Relaxed structures from a DFT study of randomly placed Al atoms on W sites in W (Im-3m); 3.0 per 100 lattice sites

They can include metastable forms, forms that only their symmetry keeps from distorting, and reference structures, such as a clean host or a free molecule. Many lattices were held, and may come from another functional. Learned potentials proposed many of the starting structures, and made any amorphous part.

A periodic cell (6 Al and 194 W atoms), relaxed in PBEsol with the lattice free:
200
Lattice="-3.1382 -6.2819 -12.5674 3.1372 -12.5645 6.2842 -14.1366 -1.5732 4.7178" pbc="T T T"
W -4.718 -7.858 -10.993
W -6.286 -9.425 -9.427
W -3.14 -9.425 -9.423
W -6.28 -6.283 -9.421
W -3.135 -6.281 -9.428
W -1.575 -14.134 -7.853
W -4.711 -10.999 -7.855
W -1.568 -10.992 -7.867
W -7.85 -7.851 -7.854
W -4.715 -7.857 -7.856
W -1.572 -7.851 -7.852
W -10.977 -7.842 -7.866
W -4.712 -4.712 -7.851
W -7.848 -10.992 -7.821
W -14.146 -7.846 -7.839
W -6.287 -15.711 -6.275
W -3.147 -15.707 -6.283
W -12.566 -12.565 -6.273
W -9.437 -12.582 -6.296
W -6.267 -12.584 -6.29
W -3.135 -12.564 -6.28
W -15.707 -9.424 -6.274
W -12.568 -9.415 -6.317
W -9.441 -9.409 -6.29
W -6.269 -9.412 -6.297
W -3.139 -9.427 -6.281
W -12.563 -6.253 -6.275
W -9.424 -6.286 -6.278
W -6.289 -6.28 -6.278
W -3.143 -6.286 -6.282
W -7.857 -17.303 -4.721
W -4.713 -17.276 -4.709
W -1.57 -17.281 -4.712
W -14.137 -14.133 -4.705
W -10.996 -14.14 -4.717
W -7.855 -14.12 -4.708
W -4.712 -14.138 -4.713
W -1.565 -14.134 -4.707
W -14.126 -10.993 -4.706
W -10.961 -10.995 -4.705
Al -7.856 -10.996 -4.709
W -4.748 -10.993 -4.703
W -1.579 -10.992 -4.714
W -14.129 -7.86 -4.713
W -10.996 -7.857 -4.716
W -7.853 -7.883 -4.708
W -1.569 -7.852 -4.707
W -4.707 -7.849 -4.712
W -7.848 -4.707 -4.712
W -4.711 -4.71 -4.707
W -1.568 -4.71 -4.72
W -12.567 -9.431 -3.154
W -9.446 -18.863 -3.125
W -6.272 -18.833 -3.127
W -12.567 -15.709 -3.142
W -9.424 -15.715 -3.105
W -6.288 -15.706 -3.14
W -3.148 -15.702 -3.136
W -0.007 -15.703 -3.142
W -12.567 -12.568 -3.138
W -9.438 -12.581 -3.127
W -6.268 -12.58 -3.126
W -3.143 -12.562 -3.142
W -0.008 -12.564 -3.143
W -9.436 -9.408 -3.123
W -6.265 -9.415 -3.128
W -3.135 -9.425 -3.143
W -15.705 -6.284 -3.143
W -12.564 -6.289 -3.126
W -9.425 -6.278 -3.143
W -6.287 -6.279 -3.134
W -3.145 -6.286 -3.138
W -6.286 -3.146 -3.14
W -3.147 -3.143 -3.137
W -14.14 -17.278 -1.567
W -11.01 -17.285 -1.583
W -7.843 -17.285 -1.583
W -4.713 -17.276 -1.568
W -14.135 -14.137 -1.565
W -11.007 -14.122 -1.584
W -7.84 -14.124 -1.579
W -4.712 -14.141 -1.569
W -1.576 -14.134 -1.568
W -14.134 -10.998 -1.568
W -10.993 -10.989 -1.565
W -7.855 -10.993 -1.605
W -1.567 -10.995 -1.572
W -14.133 -7.855 -1.576
W -7.854 -7.853 -1.561
W -4.712 -7.852 -1.575
W -1.576 -7.857 -1.568
W -10.991 -7.849 -1.573
W -14.13 -4.714 -1.566
W -10.992 -4.709 -1.574
W -7.854 -4.716 -1.574
W -4.707 -4.712 -1.564
W -1.538 -4.712 -1.57
W -1.564 -1.568 -1.569
W -4.713 -10.998 -1.532
W -12.566 -18.855 0.003
W -12.535 -15.711 0.007
Al -9.423 -15.704 0.003
W -6.318 -15.713 0.002
W -3.151 -15.709 0.007
W 0 -15.705 0.003
W -12.568 -12.563 0.005
W -9.428 -12.597 0.009
W -6.299 -12.578 -0.008
W -3.131 -12.578 -0.012
W 0.003 -12.562 -0.001
W -12.563 -9.425 -0.001
W -9.427 -9.437 0.006
W -6.303 -9.408 -0.008
W -3.129 -9.406 -0.013
W 0.001 -9.425 0
W -12.562 -6.281 0.038
W -9.422 -6.295 -0.004
W -6.284 -6.283 0.005
W -3.147 -6.276 0.005
W -0.014 -6.295 0.013
W -9.444 -3.161 0.016
W -6.272 -3.148 -0.012
W -3.143 -3.141 0.006
W -0.018 -3.125 0.014
W -10.994 -4.709 1.547
W -11.011 -17.295 1.586
W -7.839 -17.293 1.588
W -11.013 -14.122 1.588
W -7.841 -14.123 1.59
W -4.712 -14.101 1.58
W -1.57 -14.137 1.573
W 1.568 -14.133 1.575
W -14.132 -10.999 1.577
W -10.984 -10.995 1.573
W -7.823 -10.99 1.567
Al -4.718 -10.995 1.575
W -1.607 -10.992 1.576
W 1.56 -10.996 1.568
W -14.149 -7.866 1.562
W -10.977 -7.872 1.557
W -4.713 -7.885 1.57
W -7.853 -7.848 1.579
W -1.57 -7.848 1.572
W -14.153 -4.698 1.561
W -7.832 -4.701 1.558
W -4.706 -4.725 1.584
W -1.575 -4.712 1.573
Al -7.85 -1.565 1.571
W -4.743 -1.577 1.57
W -9.424 -15.707 3.114
W -12.565 -12.556 3.144
W -9.427 -12.562 3.15
W 0 -12.568 3.142
W -12.569 -9.394 3.145
W -9.43 -9.416 3.14
W 0.006 -9.426 3.14
Al -12.558 -6.277 3.145
W -9.457 -6.25 3.145
W -6.294 -6.285 3.139
W -3.15 -6.279 3.142
W -0.005 -6.283 3.148
W -12.532 -3.175 3.146
W -12.571 -15.704 3.155
W -6.282 -15.708 3.151
W -6.299 -12.582 3.155
W -3.135 -12.583 3.158
W -6.304 -9.412 3.163
W -3.128 -9.41 3.162
Al -9.432 -3.152 3.153
W -6.297 -3.16 3.156
W -10.993 -14.138 4.721
W -7.856 -14.137 4.713
W -4.716 -14.137 4.748
W -1.572 -14.136 4.711
W -10.996 -11.002 4.711
W -7.857 -10.995 4.719
W -4.715 -10.99 4.682
W -1.572 -10.992 4.721
W 1.567 -10.997 4.711
W -10.975 -7.872 4.731
W -7.848 -7.86 4.716
W -1.576 -7.855 4.713
W -4.717 -7.849 4.716
W -10.993 -4.71 4.745
W -7.843 -4.732 4.731
W -9.436 -15.706 6.276
W -9.433 -12.566 6.291
W -6.293 -12.553 6.275
W -3.133 -12.552 6.281
W 0 -12.567 6.285
W 3.136 -12.562 6.28
W -12.566 -9.426 6.289
W -9.423 -9.425 6.284
W -6.284 -9.425 6.302
W -12.571 -6.283 6.255
W -7.844 -14.114 7.84
W -10.996 -14.136 7.857
W -10.99 -10.996 7.857
W -7.851 -10.99 7.857
W -9.434 -12.576 9.432

A periodic cell (6 Al and 194 W atoms), relaxed in PBEsol with the lattice free:
200
Lattice="0.0049 -6.2779 -12.5709 -12.5695 -6.2771 3.1472 -6.2841 12.558 -6.2841" pbc="T T T"
W -6.281 6.279 -18.822
W -7.864 4.694 -17.301
W -12.562 0.007 -15.707
W -9.422 0.001 -15.706
W -12.566 3.141 -15.711
W -9.422 3.136 -15.711
W -6.276 3.173 -15.713
Al -6.279 6.279 -15.711
W -17.264 1.588 -14.155
W -17.262 -1.584 -14.15
W -14.127 -1.566 -14.136
W -10.981 -1.568 -14.138
W -7.819 -1.569 -14.138
Al -4.71 -1.567 -14.139
W -4.705 1.537 -14.141
W -14.133 1.575 -14.137
W -10.99 1.567 -14.139
W -7.85 1.568 -14.127
W -11 4.71 -14.137
W -7.868 4.694 -14.128
W -4.695 4.687 -14.121
W -15.689 -6.258 -12.571
W -12.558 -6.274 -12.563
W -6.293 -3.153 -12.554
W -3.121 -3.156 -12.557
W -15.705 -3.135 -12.562
W -12.568 -3.141 -12.566
W -15.74 0.001 -12.569
W -12.572 -0.001 -12.566
W -9.424 0.006 -12.571
W -6.295 0.015 -12.561
W -3.124 0.018 -12.551
W -15.705 3.143 -12.567
W -12.562 3.141 -12.567
W -9.42 3.141 -12.566
W -6.282 3.138 -12.572
W -9.426 6.28 -12.566
W -6.277 6.277 -12.599
W -6.28 9.418 -12.567
W -9.428 -3.134 -12.549
W -11.004 -7.851 -10.997
W -14.168 -7.845 -10.993
W -7.852 -7.849 -10.997
W -4.712 -7.843 -10.997
W -14.136 -4.705 -11.003
W -11.005 -4.721 -11.011
W -7.839 -4.719 -11.01
W -4.71 -4.704 -10.995
W -1.582 -4.694 -11.013
W -14.137 -1.571 -10.997
W -11.011 -1.551 -11.013
W -7.839 -1.555 -11.011
W -4.704 -1.567 -11.031
W -17.264 1.585 -10.981
W -14.131 1.568 -10.985
W -10.993 1.575 -11
W -7.853 1.573 -10.967
W -4.711 1.577 -10.999
W -14.134 4.71 -10.995
W -10.99 4.707 -10.998
W -7.847 4.708 -11.001
W -4.712 4.709 -10.989
W -7.851 7.845 -10.992
W -12.559 -9.412 -9.426
W -9.421 -9.41 -9.425
W -12.565 -6.277 -9.427
W -6.27 -6.278 -9.43
W -3.106 -6.277 -9.429
W -9.424 -6.246 -9.424
W -15.702 -3.131 -9.423
W -12.537 -3.131 -9.422
Al -9.42 -3.128 -9.423
W -6.316 -3.139 -9.423
W -3.154 -3.135 -9.425
W -15.699 0.004 -9.427
W -12.568 0.008 -9.427
W -9.428 -0.045 -9.434
W -6.266 -0.012 -9.436
W -3.136 -0.001 -9.423
W -15.711 3.14 -9.428
W -12.578 3.14 -9.426
W -6.268 3.148 -9.442
W -9.449 3.152 -9.414
W -12.563 6.278 -9.426
W -9.422 6.285 -9.427
W -6.287 6.282 -9.432
W -6.284 9.415 -9.425
W -10.995 -7.844 -7.854
W -7.856 -7.846 -7.855
W -4.712 -4.708 -7.858
W -14.144 -1.572 -7.857
W -4.709 -1.573 -7.865
W -1.571 -1.564 -7.858
W -17.279 1.57 -7.851
W -10.977 1.557 -7.87
Al -7.853 1.561 -7.865
W -4.745 1.571 -7.854
W -17.279 4.71 -7.853
W -14.139 4.712 -7.853
W -11.003 4.721 -7.864
W -7.832 4.702 -7.869
W -10.995 7.846 -7.856
W -7.844 7.847 -7.851
W -14.135 -7.843 -7.849
W -14.143 -4.709 -7.849
W -11.012 -4.719 -7.837
W -7.839 -4.711 -7.842
W -1.584 -4.693 -7.843
W -11.012 -1.558 -7.837
W -7.845 -1.519 -7.842
W -14.132 1.57 -7.82
W -4.705 4.709 -7.845
W -12.568 -9.447 -6.282
W -12.569 -6.283 -6.287
W -9.428 -6.279 -6.28
W -6.285 -6.274 -6.285
W -15.705 -3.143 -6.281
W -12.566 -3.139 -6.276
W -9.423 -3.135 -6.318
W -6.279 -3.138 -6.285
W -3.139 -3.136 -6.286
W -15.726 -0.013 -6.296
W -12.563 -0.013 -6.298
W -9.444 0.017 -6.267
W -6.272 -0.008 -6.27
W -3.141 0.001 -6.284
W -12.516 3.149 -6.293
Al -9.435 3.143 -6.268
W -3.147 3.137 -6.288
W -15.715 3.157 -6.298
W -6.296 3.161 -6.269
W -9.423 6.249 -6.282
W -15.709 6.281 -6.278
W -12.57 6.284 -6.283
W -6.286 6.284 -6.285
W -9.423 9.41 -6.285
W -6.287 9.412 -6.285
W -10.995 -7.84 -4.71
W -14.15 -4.698 -4.707
W -10.999 -4.703 -4.707
W -7.857 -4.703 -4.711
W -4.712 -4.708 -4.716
W -10.995 -1.573 -4.709
W -7.858 -1.572 -4.71
W -4.718 -1.564 -4.715
W -1.571 -1.57 -4.714
W -14.136 -1.535 -4.712
W -17.249 1.57 -4.708
Al -14.133 1.576 -4.712
W -11.041 1.564 -4.701
W -7.847 1.552 -4.722
W -4.709 1.576 -4.713
W -1.573 1.569 -4.715
W -17.281 4.712 -4.712
W -14.139 4.676 -4.707
W -11.005 4.723 -4.695
W -7.846 4.719 -4.698
W -4.711 4.709 -4.683
W -14.14 7.839 -4.708
W -7.852 7.846 -4.71
W -4.713 7.843 -4.712
W -10.994 7.853 -4.712
W -9.425 3.143 -3.163
W -3.127 3.125 -3.157
W -6.296 6.3 -3.153
W -12.568 -6.279 -3.145
W -9.421 -6.28 -3.139
W -12.574 -3.141 -3.136
W -9.43 -3.135 -3.15
W -6.285 -3.139 -3.142
W -3.139 -3.14 -3.142
W -15.729 -0.014 -3.127
W -12.553 -0.015 -3.124
W -9.421 0.004 -3.135
W -6.287 -0.002 -3.135
W -3.145 -0.003 -3.14
W -6.301 3.126 -3.146
W -15.726 3.155 -3.123
W -12.555 3.157 -3.122
W -15.707 6.284 -3.142
W -11 -4.707 -1.568
W -7.855 -4.706 -1.568
W -14.144 -1.571 -1.567
W -11 -1.565 -1.57
W -7.855 -1.563 -1.571
W -4.708 -1.566 -1.569
W -1.567 -1.571 -1.574
W -14.138 1.573 -1.595
W -10.995 1.573 -1.568
W -7.859 1.573 -1.577
W -4.718 1.602 -1.569
W -1.569 1.567 -1.574
W -12.569 -6.277 0.012
W -12.565 -3.134 0.006
W -9.425 -3.138 0.007
W -6.28 -3.137 0.002
W -9.426 0.003 0.001
W -6.286 -0.001 0
W -3.148 -0.005 -0.001
W -10.998 -4.708 1.571

A periodic cell (6 Al and 194 W atoms), relaxed in PBEsol with the lattice free:
200
Lattice="0.0004 12.5651 6.2837 0.0019 6.2825 -12.5673 -15.7036 -0.0014 0.0018" pbc="T T T"
W -12.562 6.283 -12.56
W -9.417 6.28 -12.563
W -10.991 7.848 -10.999
W -7.848 7.849 -11
W -14.136 7.852 -11.003
W -4.707 7.861 -10.993
W -1.572 7.867 -10.995
W -3.142 6.245 -9.426
W -12.559 6.28 -9.421
W -9.419 6.28 -9.427
W -6.283 6.271 -9.424
W 0.003 6.285 -9.427
W -12.563 9.421 -9.423
W -9.419 9.422 -9.422
W -6.277 9.419 -9.423
W -3.138 9.409 -9.435
W 0 9.42 -9.426
W -15.687 12.552 -9.409
W -9.42 12.561 -9.425
W -6.285 12.567 -9.417
W -3.156 12.552 -9.409
W -11.008 4.724 -7.87
W -7.84 4.723 -7.864
W -14.132 7.85 -7.855
W -10.992 7.851 -7.855
W -7.852 7.855 -7.853
W -4.711 7.856 -7.853
W -1.57 7.853 -7.855
W -14.133 10.998 -7.857
W -7.849 10.997 -7.86
W -4.709 10.994 -7.858
W -7.849 14.138 -7.855
W -4.712 14.134 -7.859
W -1.567 14.137 -7.891
W -14.134 4.704 -7.849
W -4.721 4.723 -7.843
W -1.556 4.722 -7.845
W -10.991 10.993 -7.85
W -1.573 10.993 -7.849
W -14.129 14.138 -7.848
W -10.989 14.133 -7.848
W -15.693 3.139 -6.282
Al -9.428 3.138 -6.274
W -3.149 3.141 -6.284
W -12.567 6.28 -6.279
W -9.414 6.251 -6.283
W -6.276 6.277 -6.284
W -3.141 6.284 -6.284
W -0.002 6.279 -6.288
W -12.557 9.422 -6.28
W -9.418 9.414 -6.28
W -6.279 9.413 -6.282
W -3.139 9.424 -6.286
W -0.001 9.42 -6.284
W -12.563 12.565 -6.283
W -9.42 12.563 -6.283
W -3.137 12.564 -6.282
W -0.003 12.563 -6.277
W -12.561 15.705 -6.279
W -9.419 15.704 -6.269
W -6.28 15.709 -6.29
W -3.139 15.704 -6.251
W 0.001 15.706 -6.285
W -6.279 12.564 -6.249
W -14.133 4.708 -4.71
W -11.009 4.718 -4.694
W -7.836 4.725 -4.697
W -4.721 4.722 -4.722
W -1.554 4.726 -4.721
W -14.131 7.849 -4.706
W -4.709 7.847 -4.711
W -10.989 7.857 -4.713
W -7.85 7.851 -4.708
W -1.572 7.857 -4.702
W -14.134 10.994 -4.712
W -10.993 10.997 -4.699
W -7.866 10.978 -4.726
W -4.692 10.972 -4.729
W -1.568 10.991 -4.712
W -14.125 14.131 -4.709
W -10.993 14.135 -4.711
W -7.866 14.149 -4.727
W -4.707 14.136 -4.746
W -1.552 14.119 -4.737
W -14.126 17.272 -4.711
W -10.987 17.272 -4.723
W -7.855 17.275 -4.713
W -4.726 17.295 -4.727
W -1.554 17.294 -4.729
W -9.41 3.143 -3.177
W 0.002 6.282 -3.151
W -12.571 3.144 -3.143
W -6.244 3.138 -3.144
Al -3.138 3.144 -3.143
W -0.035 3.141 -3.141
W -3.142 6.246 -3.147
W -12.563 6.281 -3.139
W -9.42 6.286 -3.137
W -6.281 6.289 -3.145
W -12.561 9.424 -3.141
W -9.422 9.423 -3.143
W -3.137 9.42 -3.144
W 0.001 9.422 -3.144
W -6.282 9.455 -3.134
W -12.549 12.566 -3.145
W -9.381 12.563 -3.144
Al -6.276 12.566 -3.142
W -3.173 12.601 -3.137
W -0.004 12.562 -3.134
W -12.571 15.704 -3.143
W -9.411 15.703 -3.103
W -6.24 15.668 -3.142
Al -3.141 15.702 -3.138
W -0.037 15.704 -3.142
W -14.128 1.572 -1.577
W -10.992 1.575 -1.569
W -7.857 1.574 -1.571
W -4.726 1.556 -1.558
W -1.554 1.556 -1.556
W -14.127 4.713 -1.571
W -10.992 4.711 -1.565
W -7.855 4.711 -1.568
W -4.727 4.727 -1.556
W -1.556 4.728 -1.555
W -10.99 7.85 -1.572
W -7.85 7.848 -1.568
W -14.131 7.854 -1.565
W -4.711 7.854 -1.572
W -14.135 10.996 -1.57
W -7.863 10.977 -1.558
W -4.692 10.978 -1.554
W -1.567 10.997 -1.574
W -14.133 14.132 -1.569
W -11.01 14.124 -1.585
W -7.851 14.141 -1.571
W -1.552 14.119 -1.559
W -1.571 7.861 -1.537
W -10.996 10.991 -1.536
W -4.707 14.135 -1.546
W -6.283 0.001 -0.002
W -12.564 3.143 -0.001
W -9.421 3.141 -0.01
W -6.281 3.142 0.002
W -3.14 3.138 -0.03
W -0.001 3.137 0.004
W -15.69 6.271 -0.011
W -12.559 6.279 0.001
W -9.42 6.281 0.002
W -6.285 6.287 -0.002
W -3.155 6.273 -0.013
W -15.693 9.441 -0.011
W -12.57 9.409 -0.009
W -9.405 9.415 -0.014
W -6.28 9.428 0.006
W -3.155 9.439 -0.012
W -12.581 12.575 -0.015
W -9.405 12.61 -0.01
W -6.272 12.565 -0.032
W -3.139 12.565 0.005
W -0.006 12.569 0.005
W -12.528 15.705 -0.002
W -6.318 15.703 0
W -14.134 4.712 1.568
W -10.993 4.719 1.574
W -7.85 4.711 1.569
W -4.712 4.712 1.575
W -1.572 4.745 1.577
W -14.17 7.854 1.577
W -11.002 7.889 1.573
W -7.842 7.853 1.573
W -4.677 7.855 1.57
Al -1.573 7.857 1.572
W -14.094 10.998 1.572
Al -10.984 11.001 1.566
W -7.888 10.996 1.576
W -4.723 10.996 1.574
W -1.564 10.96 1.567
W -14.134 14.138 1.567
W -11.004 14.087 1.586
W -7.839 14.129 1.586
W -4.721 14.123 1.563
W -1.557 14.113 1.559
W -12.557 6.278 3.14
W -6.281 9.426 3.143
W -6.278 12.561 3.132
W -3.143 12.604 3.14
W -0.002 12.567 3.14
W -15.694 9.439 3.156
W -12.573 9.407 3.155
W -9.407 9.407 3.157
W -3.156 9.45 3.165
W -12.577 12.575 3.158
W -9.407 12.576 3.159
W -14.139 10.994 4.716
W -10.993 10.997 4.679
W -7.847 10.996 4.718
W -4.708 10.986 4.711
W -1.571 10.994 4.709
W -3.14 12.561 6.282
W -0.001 12.564 6.281
